Relaxed crystal structures

Ca6FeN5 (P63/mcm), relaxed in r2SCAN:
{"group": "P6_3/mcm", "cell": {"a": 6.213, "c": 12.179}, "sites": [["Ca", "12k", 0.3996, 0, 0.1208], ["Fe", "2a", 0, 0, 0.25], ["N", "4d", "1/3", "2/3", 0], ["N", "6g", 0.7122, 0, 0.25]]}

FeWN2 (P63/mmc), relaxed in r2SCAN:
{"group": "P6_3/mmc", "cell": {"a": 2.87, "c": 11.011}, "sites": [["Fe", "2a", 0, 0, 0], ["W", "2b", 0, 0, 0.25], ["N", "4f", "1/3", "2/3", 0.1316]]}

FeW4N6 (P-3m1), relaxed in r2SCAN:
{"group": "P-3m1", "cell": {"a": 2.878, "c": 16.159}, "sites": [["Fe", "1a", 0, 0, 0], ["W", "2c", 0, 0, 0.1707], ["W", "2c", 0, 0, 0.3502], ["N", "2d", "1/3", "2/3", 0.0907], ["N", "2d", "1/3", "2/3", 0.2555], ["N", "2d", "1/3", "2/3", 0.419]]}

W2N3 (P63/mmc), no spin, relaxed in r2SCAN:
{"group": "P6_3/mmc", "cell": {"a": 2.893, "c": 15.421}, "sites": [["W", "4e", 0, 0, 0.1553], ["N", "2c", "1/3", "2/3", 0.25], ["N", "4f", "1/3", "2/3", 0.0833]]}

CaVN2 (P21/m), relaxed in r2SCAN:
{"group": "P2_1/m", "cell": {"a": 3.514, "b": 3.877, "c": 7.352, "beta": 94.27}, "sites": [["Ca", "2e", 0.2268, 0.25, 0.3385], ["V", "2e", 0.2849, 0.25, 0.908], ["N", "2e", 0.2717, 0.25, 0.6678], ["N", "2e", 0.7875, 0.25, 0.039]]}

CaTiN2 (Pmmn), no spin, relaxed in r2SCAN:
{"group": "Pmmn", "origin": 2, "cell": {"a": 3.634, "b": 3.904, "c": 7.53}, "sites": [["Ca", "2a", 0.25, 0.25, 0.1504], ["Ti", "2a", 0.25, 0.25, 0.5926], ["N", "2a", 0.25, 0.25, 0.8361], ["N", "2b", 0.25, 0.75, 0.5246]]}

Fe3W7N12 (C2/m), relaxed in r2SCAN:
{"group": "C2/m", "cell": {"a": 4.973, "b": 8.616, "c": 10.671, "beta": 98.87}, "sites": [["W", "2a", 0, 0, 0], ["W", "4i", 0.4172, 0, 0.2381], ["W", "8j", 0.4098, 0.3314, 0.2382], ["Fe", "2d", 0.5, 0, 0.5], ["Fe", "4h", 0, 0.1772, 0.5], ["N", "4i", 0.7147, 0, 0.118], ["N", "8j", 0.7011, 0.338, 0.118], ["N", "4i", 0.7883, 0, 0.3637], ["N", "8j", 0.786, 0.3342, 0.3622]]}

Li3FeN2 (Ibam), relaxed in r2SCAN:
{"group": "Ibam", "cell": {"a": 4.829, "b": 9.578, "c": 4.757}, "sites": [["Fe", "4a", 0, 0, 0.25], ["Li", "4b", 0.5, 0, 0.25], ["Li", "8g", 0, 0.2591, 0.25], ["N", "8j", 0.2253, 0.1149, 0]]}

Li3FeN2 (Ibam), relaxed in PBEsol:
{"group": "Ibam", "cell": {"a": 4.781, "b": 9.482, "c": 4.652}, "sites": [["Fe", "4a", 0, 0, 0.25], ["Li", "4b", 0.5, 0, 0.25], ["Li", "8g", 0, 0.2578, 0.25], ["N", "8j", 0.2229, 0.1142, 0]]}

Li4Fe4N5 (I-4m2), relaxed in r2SCAN:
{"group": "I-4m2", "cell": {"a": 3.324, "c": 22.743}, "sites": [["N", "2a", 0, 0, 0], ["N", "4e", 0, 0, 0.403], ["N", "4e", 0, 0, 0.1917], ["Fe", "4f", 0, 0.5, 0.0426], ["Fe", "4f", 0, 0.5, 0.8579], ["Li", "4f", 0, 0.5, 0.1498], ["Li", "2c", 0, 0.5, 0.25], ["Li", "2d", 0, 0.5, 0.75]]}

FeTh2N4 (I4/mmm), relaxed in r2SCAN:
{"group": "I4/mmm", "cell": {"a": 3.914, "c": 12.948}, "sites": [["Th", "4e", 0, 0, 0.3501], ["Fe", "2a", 0, 0, 0], ["N", "4c", 0, 0.5, 0], ["N", "4d", 0, 0.5, 0.25]]}

Fe3W7N12 (C2/m), relaxed in PBEsol:
{"group": "C2/m", "cell": {"a": 4.945, "b": 8.558, "c": 10.501, "beta": 99.27}, "sites": [["W", "2a", 0, 0, 0], ["W", "4i", 0.4206, 0, 0.2413], ["W", "8j", 0.4134, 0.3311, 0.2414], ["Fe", "2d", 0.5, 0, 0.5], ["Fe", "4h", 0, 0.1704, 0.5], ["N", "4i", 0.7135, 0, 0.1191], ["N", "8j", 0.7042, 0.3364, 0.1192], ["N", "4i", 0.7937, 0, 0.3681], ["N", "8j", 0.7918, 0.3344, 0.3684]]}
